Relaxed structures from a DFT study of Ti on Si's site at the 30° Shockley partial in Si (Fd-3m)

They can include metastable forms and reference structures, such as a clean host or a free molecule. Learned potentials proposed many of the starting structures, and made any amorphous part.

The defect in the perfect supercell (Si575Ti), relaxed in r2SCAN:
576
Lattice="20.0042 -18.8602 0 20.0042 18.8602 0 0 0 15.3993" pbc="T T T"
Si 19.995 -16.511 -0.002
Si 22.221 -15.718 -0.001
Si 15.563 -13.364 -0.001
Si 17.785 -12.577 -0.001
Si 11.118 -10.215 0.001
Si 17.791 -10.219 -0.001
Si 13.342 -9.431 0.001
Si 20.015 -9.43 -0.001
Si 26.699 -9.39 0.003
Si 13.342 -7.074 0.001
Si 20.024 -7.073 -0.002
Si 8.892 -6.287 0.001
Si 15.567 -6.29 0
Si 8.887 -3.93 0.001
Si 15.561 -3.933 0.001
Si 22.232 -3.927 -0.002
Si 28.852 -3.86 0.045
Si 4.434 -3.144 0
Si 11.111 -3.147 0.001
Si 17.783 -3.147 0
Si 24.45 -3.136 -0.001
Si 31.064 -3.095 0.01
Si 4.437 -0.786 0
Si 11.111 -0.79 0.001
Si 17.782 -0.79 0
Si 24.447 -0.779 0.001
Si 31.099 -0.753 0.01
Si 6.662 -0.002 0
Si 13.335 -0.009 0.001
Si 20.004 -0.002 0
Si 26.665 0.017 0.002
Si 13.337 2.347 0.003
Si 6.665 2.356 0.001
Si 20.005 2.355 0
Si 26.668 2.371 0.001
Si 8.89 3.139 0.001
Si 15.558 3.137 -0.002
Si 22.226 3.145 0
Si 28.891 3.154 0.002
Si 8.895 5.497 0.004
Si 15.563 5.496 0
Si 22.227 5.502 0.001
Si 28.895 5.509 0.001
Si 11.129 6.252 0.006
Si 17.785 6.28 0
Si 24.448 6.293 0.001
Si 31.12 6.289 0.001
Si 11.12 8.596 0.006
Si 24.449 8.649 0.001
Si 20.004 9.431 -0.001
Si 26.673 9.434 0.001
Si 26.671 11.791 0.001
Si 15.521 12.527 0.004
Si 22.22 12.574 -0.001
Si 22.213 14.931 -0.001
Si 13.381 9.379 0.088
Si 18.889 -15.72 1.924
Si 18.899 -13.361 1.924
Si 25.565 -13.357 1.924
Si 14.452 -12.577 1.924
Si 21.123 -12.572 1.923
Si 14.455 -10.219 1.925
Si 21.131 -10.213 1.922
Si 27.798 -10.208 1.921
Si 10.006 -9.429 1.926
Si 16.679 -9.433 1.924
Si 23.356 -9.422 1.921
Si 30.015 -9.403 1.909
Si 10.005 -7.072 1.926
Si 16.682 -7.076 1.924
Si 23.39 -7.064 1.908
Si 30.017 -7.037 1.895
Si 12.23 -6.289 1.926
Si 18.907 -6.29 1.923
Si 25.629 -6.278 1.89
Si 32.244 -6.292 1.901
Si 5.548 -3.928 1.925
Si 12.223 -3.932 1.926
Si 18.897 -3.933 1.924
Si 25.551 -3.92 1.931
Si 32.206 -3.926 1.906
Si 34.43 -3.154 1.918
Si 7.773 -3.145 1.925
Si 14.447 -3.149 1.926
Si 21.118 -3.145 1.924
Si 1.096 -0.789 1.921
Si 7.774 -0.788 1.925
Si 14.447 -0.792 1.927
Si 21.116 -0.787 1.925
Si 27.768 -0.752 1.938
Si 34.439 -0.795 1.92
Si 3.322 -0.002 1.923
Si 9.998 -0.005 1.926
Si 16.669 -0.005 1.924
Si 23.336 0.004 1.926
Si 29.992 0.021 1.935
Si 36.661 -0.008 1.923
Si 3.329 2.356 1.924
Si 9.999 2.353 1.927
Si 16.671 2.353 1.925
Si 23.337 2.361 1.926
Si 30 2.373 1.931
Si 36.67 2.351 1.923
Si 5.553 3.144 1.924
Si 12.226 3.128 1.93
Si 18.893 3.139 1.925
Si 32.228 3.14 1.923
Si 25.558 3.154 1.927
Si 12.23 5.482 1.938
Si 18.895 5.496 1.926
Si 25.56 5.509 1.926
Si 32.233 5.499 1.924
Si 7.783 6.293 1.924
Si 14.454 6.256 1.935
Si 21.116 6.288 1.925
Si 27.784 6.294 1.927
Si 21.115 8.644 1.924
Si 27.785 8.65 1.926
Si 16.695 9.431 1.93
Si 23.336 9.435 1.924
Si 16.664 11.785 1.924
Si 23.334 11.791 1.924
Si 18.886 12.569 1.924
Si 25.557 12.576 1.925
Si 18.862 14.926 1.914
Si 21.091 15.713 1.919
Si 27.748 -3.1 1.955
Si 14.492 8.608 1.994
Si 20.001 -16.504 3.85
Si 22.224 -15.717 3.85
Si 15.563 -13.361 3.85
Si 22.231 -13.359 3.849
Si 17.788 -12.575 3.849
Si 24.454 -12.57 3.849
Si 17.793 -10.217 3.849
Si 24.462 -10.212 3.848
Si 20.018 -9.43 3.848
Si 26.684 -9.421 3.847
Si 20.03 -7.073 3.843
Si 26.689 -7.063 3.845
Si 22.258 -6.286 3.838
Si 28.908 -6.279 3.838
Si 15.561 -3.935 3.849
Si 28.887 -3.919 3.848
Si 35.549 -3.929 3.845
Si 4.432 -3.143 3.848
Si 17.783 -3.149 3.848
Si 31.111 -3.142 3.843
Si 4.436 -0.786 3.849
Si 17.782 -0.792 3.848
Si 31.11 -0.783 3.848
Si 37.776 -0.788 3.848
Si 6.66 -0.001 3.849
Si 20.004 -0.004 3.849
Si 33.334 -0.003 3.848
Si 39.999 -0.002 3.849
Si 6.664 2.357 3.849
Si 20.005 2.354 3.849
Si 33.338 2.355 3.849
Si 8.887 3.143 3.85
Si 22.225 3.146 3.85
Si 35.562 3.141 3.849
Si 8.891 5.502 3.85
Si 22.227 5.503 3.85
Si 11.112 6.292 3.849
Si 24.448 6.296 3.849
Si 31.121 6.287 3.85
Si 11.11 8.652 3.841
Si 24.449 8.651 3.849
Si 26.672 9.436 3.85
Si 13.338 11.805 3.842
Si 20.001 11.789 3.849
Si 22.223 12.576 3.85
Si 22.21 14.933 3.846
Si 17.767 15.714 3.848
Si 11.119 -10.216 3.85
Si 13.343 -9.432 3.85
Si 13.345 -7.075 3.851
Si 8.891 -6.287 3.851
Si 15.57 -6.292 3.851
Si 8.885 -3.929 3.851
Si 22.225 -3.929 3.852
Si 11.11 -3.147 3.851
Si 24.441 -3.141 3.853
Si 11.11 -0.79 3.851
Si 24.446 -0.781 3.851
Si 13.335 -0.009 3.853
Si 26.661 0.023 3.86
Si 13.336 2.347 3.855
Si 26.666 2.376 3.856
Si 15.56 3.129 3.854
Si 28.891 3.156 3.855
Si 15.567 5.485 3.861
Si 28.895 5.511 3.853
Si 17.786 6.28 3.853
Si 17.791 8.636 3.858
Si 13.327 9.447 3.862
Si 20.009 9.432 3.852
Si 26.671 11.792 3.85
Si 15.561 12.574 3.85
Si 18.891 -15.718 5.775
Si 18.898 -13.36 5.775
Si 25.564 -13.358 5.775
Si 14.453 -12.575 5.775
Si 21.121 -12.573 5.775
Si 14.456 -10.217 5.775
Si 21.128 -10.215 5.775
Si 27.79 -10.211 5.774
Si 10.006 -9.43 5.775
Si 16.681 -9.433 5.775
Si 23.351 -9.427 5.774
Si 30.009 -9.419 5.774
Si 10.005 -7.072 5.775
Si 16.689 -7.076 5.775
Si 23.355 -7.069 5.774
Si 30.011 -7.06 5.774
Si 12.229 -6.29 5.775
Si 18.917 -6.29 5.775
Si 25.575 -6.282 5.774
Si 32.233 -6.281 5.774
Si 5.544 -3.926 5.775
Si 12.224 -3.933 5.775
Si 18.892 -3.933 5.775
Si 25.56 -3.924 5.774
Si 32.218 -3.923 5.774
Si 14.449 -3.152 5.775
Si 7.77 -3.143 5.775
Si 21.111 -3.146 5.774
Si 27.781 -3.137 5.774
Si 34.442 -3.145 5.775
Si 1.103 -0.786 5.775
Si 7.772 -0.786 5.775
Si 14.448 -0.796 5.775
Si 21.114 -0.788 5.774
Si 27.779 -0.777 5.774
Si 34.444 -0.787 5.775
Si 3.326 0 5.775
Si 9.997 -0.002 5.775
Si 16.671 -0.012 5.775
Si 23.333 0.003 5.774
Si 30.003 0.004 5.775
Si 36.667 -0.002 5.775
Si 16.675 2.344 5.774
Si 3.331 2.357 5.775
Si 9.998 2.356 5.775
Si 23.335 2.361 5.775
Si 30.004 2.362 5.775
Si 36.672 2.356 5.775
Si 5.554 3.144 5.775
Si 12.221 3.142 5.775
Si 18.895 3.137 5.775
Si 32.229 3.143 5.775
Si 25.553 3.162 5.775
Si 12.222 5.502 5.774
Si 18.899 5.493 5.775
Si 25.557 5.516 5.775
Si 32.233 5.501 5.775
Si 7.781 6.291 5.774
Si 14.445 6.284 5.774
Si 21.118 6.287 5.775
Si 27.782 6.298 5.775
Si 14.451 8.643 5.774
Si 21.12 8.645 5.775
Si 27.784 8.653 5.775
Si 16.672 9.433 5.774
Si 23.34 9.436 5.775
Si 16.672 11.79 5.774
Si 23.335 11.792 5.775
Si 18.892 12.574 5.775
Si 25.558 12.577 5.775
Si 18.881 14.932 5.775
Si 21.104 15.717 5.775
Si 20.001 -16.504 7.701
Si 22.224 -15.717 7.701
Si 15.564 -13.361 7.701
Si 22.231 -13.359 7.701
Si 17.788 -12.575 7.702
Si 24.454 -12.57 7.7
Si 11.119 -10.216 7.701
Si 17.793 -10.217 7.701
Si 24.462 -10.212 7.701
Si 13.343 -9.432 7.7
Si 20.018 -9.43 7.702
Si 26.684 -9.421 7.701
Si 13.345 -7.075 7.7
Si 20.03 -7.073 7.706
Si 26.689 -7.063 7.703
Si 8.891 -6.286 7.7
Si 15.57 -6.292 7.699
Si 22.258 -6.286 7.711
Si 28.908 -6.279 7.71
Si 8.885 -3.929 7.699
Si 15.561 -3.935 7.701
Si 22.225 -3.929 7.697
Si 28.887 -3.919 7.699
Si 35.549 -3.929 7.704
Si 4.432 -3.143 7.703
Si 11.11 -3.147 7.699
Si 17.783 -3.149 7.701
Si 24.441 -3.141 7.694
Si 31.111 -3.142 7.705
Si 4.436 -0.786 7.702
Si 11.11 -0.789 7.699
Si 17.782 -0.792 7.701
Si 24.446 -0.781 7.697
Si 31.11 -0.783 7.701
Si 37.776 -0.788 7.702
Si 6.66 -0.001 7.701
Si 13.335 -0.009 7.697
Si 20.004 -0.004 7.7
Si 26.662 0.022 7.689
Si 33.334 -0.003 7.702
Si 39.999 -0.002 7.701
Si 13.336 2.347 7.694
Si 6.664 2.357 7.701
Si 20.005 2.354 7.7
Si 26.666 2.376 7.694
Si 33.339 2.355 7.701
Si 8.887 3.143 7.7
Si 15.56 3.129 7.695
Si 22.225 3.146 7.7
Si 35.562 3.141 7.702
Si 28.891 3.156 7.695
Si 8.891 5.502 7.699
Si 15.567 5.485 7.688
Si 22.227 5.503 7.7
Si 28.895 5.511 7.698
Si 11.112 6.292 7.7
Si 17.786 6.28 7.697
Si 24.448 6.296 7.701
Si 31.121 6.287 7.701
Si 17.791 8.636 7.691
Si 11.11 8.652 7.706
Si 24.449 8.652 7.702
Si 13.328 9.447 7.686
Si 20.009 9.432 7.698
Si 26.672 9.436 7.701
Si 13.338 11.805 7.705
Si 20.001 11.789 7.701
Si 26.671 11.792 7.701
Si 15.56 12.574 7.698
Si 22.223 12.576 7.701
Si 22.21 14.933 7.705
Si 17.767 15.714 7.702
Si 18.889 -15.72 9.627
Si 18.899 -13.361 9.627
Si 25.565 -13.357 9.626
Si 14.452 -12.577 9.627
Si 21.123 -12.572 9.627
Si 14.455 -10.219 9.626
Si 21.131 -10.213 9.627
Si 27.798 -10.208 9.627
Si 10.005 -9.429 9.625
Si 16.679 -9.433 9.626
Si 23.356 -9.422 9.628
Si 30.014 -9.403 9.638
Si 10.005 -7.072 9.625
Si 16.682 -7.076 9.626
Si 23.39 -7.064 9.641
Si 12.23 -6.289 9.624
Si 18.907 -6.29 9.626
Si 32.244 -6.293 9.646
Si 5.548 -3.928 9.626
Si 12.223 -3.932 9.624
Si 18.897 -3.932 9.626
Si 25.55 -3.92 9.617
Si 32.206 -3.926 9.642
Si 34.43 -3.154 9.631
Si 7.773 -3.145 9.625
Si 14.447 -3.149 9.624
Si 21.118 -3.145 9.625
Si 27.748 -3.1 9.593
Si 1.096 -0.789 9.629
Si 7.774 -0.788 9.625
Si 14.447 -0.792 9.623
Si 21.116 -0.787 9.624
Si 27.768 -0.752 9.611
Si 34.439 -0.795 9.629
Si 3.322 -0.002 9.628
Si 9.998 -0.004 9.624
Si 16.669 -0.005 9.625
Si 23.336 0.004 9.623
Si 29.992 0.021 9.615
Si 36.661 -0.008 9.628
Si 3.329 2.356 9.627
Si 9.999 2.353 9.623
Si 16.671 2.353 9.624
Si 23.337 2.361 9.624
Si 30 2.373 9.619
Si 36.67 2.351 9.627
Si 5.553 3.144 9.626
Si 12.226 3.128 9.619
Si 18.893 3.139 9.624
Si 32.228 3.14 9.628
Si 25.558 3.154 9.623
Si 12.23 5.483 9.611
Si 18.895 5.496 9.623
Si 25.56 5.509 9.624
Si 32.233 5.499 9.627
Si 7.783 6.293 9.624
Si 14.454 6.256 9.614
Si 21.116 6.288 9.625
Si 27.784 6.294 9.624
Si 14.492 8.608 9.554
Si 21.115 8.645 9.625
Si 27.785 8.65 9.625
Si 16.695 9.431 9.618
Si 23.336 9.435 9.626
Si 16.664 11.785 9.625
Si 23.334 11.791 9.626
Si 18.886 12.569 9.626
Si 25.557 12.576 9.626
Si 18.862 14.926 9.636
Si 21.091 15.713 9.632
Si 30.018 -7.037 9.652
Si 25.629 -6.278 9.657
Si 26.7 -9.39 11.545
Si 13.342 -7.074 11.55
Si 8.892 -6.287 11.55
Si 15.567 -6.29 11.55
Si 8.887 -3.93 11.55
Si 15.561 -3.933 11.549
Si 28.852 -3.861 11.502
Si 11.111 -3.147 11.55
Si 17.783 -3.147 11.549
Si 24.45 -3.136 11.549
Si 31.064 -3.096 11.539
Si 11.111 -0.79 11.549
Si 17.782 -0.79 11.549
Si 24.447 -0.779 11.548
Si 31.1 -0.753 11.539
Si 13.335 -0.009 11.549
Si 20.004 -0.002 11.549
Si 26.665 0.017 11.547
Si 13.337 2.347 11.546
Si 6.665 2.356 11.55
Si 20.005 2.355 11.549
Si 26.668 2.371 11.549
Si 8.89 3.139 11.549
Si 22.226 3.145 11.549
Si 28.891 3.154 11.548
Si 8.896 5.498 11.545
Si 15.563 5.496 11.549
Si 22.227 5.502 11.549
Si 28.895 5.51 11.549
Si 11.129 6.253 11.543
Si 17.785 6.28 11.549
Si 24.449 6.293 11.549
Si 11.12 8.596 11.542
Si 24.449 8.649 11.55
Si 13.381 9.38 11.459
Si 26.673 9.434 11.55
Si 15.521 12.527 11.545
Si 19.996 -16.511 11.552
Si 22.221 -15.718 11.552
Si 15.563 -13.364 11.552
Si 22.235 -13.357 11.552
Si 17.785 -12.577 11.551
Si 24.462 -12.562 11.551
Si 11.118 -10.215 11.55
Si 17.791 -10.219 11.551
Si 24.474 -10.2 11.552
Si 13.342 -9.431 11.55
Si 20.015 -9.43 11.551
Si 20.024 -7.073 11.551
Si 26.8 -7.027 11.594
Si 22.25 -6.284 11.552
Si 29.051 -6.191 11.637
Si 35.494 -3.973 11.569
Si 22.232 -3.927 11.55
Si 4.434 -3.144 11.551
Si 4.437 -0.786 11.551
Si 37.757 -0.808 11.556
Si 6.662 -0.002 11.55
Si 33.327 -0.011 11.556
Si 39.985 -0.011 11.554
Si 33.339 2.349 11.555
Si 15.558 3.137 11.55
Si 35.558 3.137 11.552
Si 31.12 6.289 11.55
Si 17.785 8.635 11.55
Si 20.004 9.431 11.551
Si 13.28 11.806 11.624
Si 19.997 11.787 11.551
Si 26.671 11.791 11.55
Si 22.22 12.574 11.551
Si 22.213 14.931 11.552
Si 17.725 15.693 11.563
Si 18.868 -15.745 13.475
Si 18.888 -13.378 13.475
Si 25.573 -13.353 13.474
Si 14.451 -12.574 13.475
Si 21.114 -12.581 13.475
Si 14.454 -10.217 13.475
Si 21.126 -10.22 13.474
Si 27.772 -10.207 13.473
Si 10.005 -9.429 13.475
Si 16.678 -9.432 13.475
Si 23.351 -9.425 13.474
Si 29.982 -9.413 13.473
Si 10.004 -7.072 13.475
Si 16.682 -7.074 13.475
Si 23.371 -7.067 13.474
Si 30.637 -6.367 13.473
Si 12.229 -6.289 13.475
Si 18.907 -6.288 13.474
Si 25.599 -6.272 13.473
Si 31.9 -4.126 13.474
Si 5.548 -3.929 13.475
Si 12.224 -3.932 13.475
Si 18.896 -3.931 13.474
Si 25.567 -3.914 13.473
Si 34.237 -3.329 13.474
Si 7.773 -3.146 13.475
Si 14.448 -3.149 13.475
Si 21.117 -3.143 13.474
Si 27.782 -3.117 13.473
Si 34.365 -0.913 13.475
Si 1.099 -0.789 13.475
Si 7.774 -0.789 13.475
Si 14.447 -0.792 13.474
Si 21.116 -0.786 13.474
Si 27.773 -0.764 13.474
Si 36.603 -0.069 13.475
Si 3.324 0 13.475
Si 9.998 -0.007 13.475
Si 16.67 -0.006 13.474
Si 23.337 0.004 13.474
Si 29.996 0.018 13.474
Si 36.643 2.309 13.475
Si 3.332 2.359 13.475
Si 9.998 2.351 13.474
Si 16.672 2.352 13.474
Si 23.337 2.361 13.474
Si 30 2.371 13.475
Si 5.558 3.146 13.475
Si 12.225 3.123 13.474
Si 18.894 3.139 13.474
Si 32.227 3.145 13.475
Si 25.558 3.154 13.475
Si 12.227 5.476 13.474
Si 18.896 5.495 13.474
Si 25.559 5.509 13.475
Si 32.231 5.502 13.475
Si 7.8 6.289 13.474
Si 14.44 6.274 13.474
Si 21.117 6.287 13.475
Si 27.783 6.293 13.475
Si 14.456 8.633 13.473
Si 21.116 8.644 13.475
Si 27.785 8.649 13.475
Si 16.675 9.433 13.474
Si 23.338 9.433 13.475
Ti 12.18 10.488 13.473
Si 16.655 11.787 13.474
Si 23.335 11.79 13.475
Si 18.879 12.568 13.475
Si 25.558 12.575 13.475
Si 18.869 14.924 13.475
Si 21.096 15.714 13.475
Si 29.051 -6.191 15.31
Si 13.28 11.805 15.322
Si 22.235 -13.357 15.398
Si 24.462 -12.562 15.398
Si 24.474 -10.2 15.395
Si 26.8 -7.028 15.352
Si 22.25 -6.284 15.396
Si 35.494 -3.973 15.379
Si 37.757 -0.808 15.394
Si 33.327 -0.011 15.394
Si 39.985 -0.011 15.396
Si 33.339 2.349 15.395
Si 35.559 3.137 15.398
Si 17.785 8.635 15.398
Si 19.997 11.787 15.398
Si 17.725 15.693 15.386
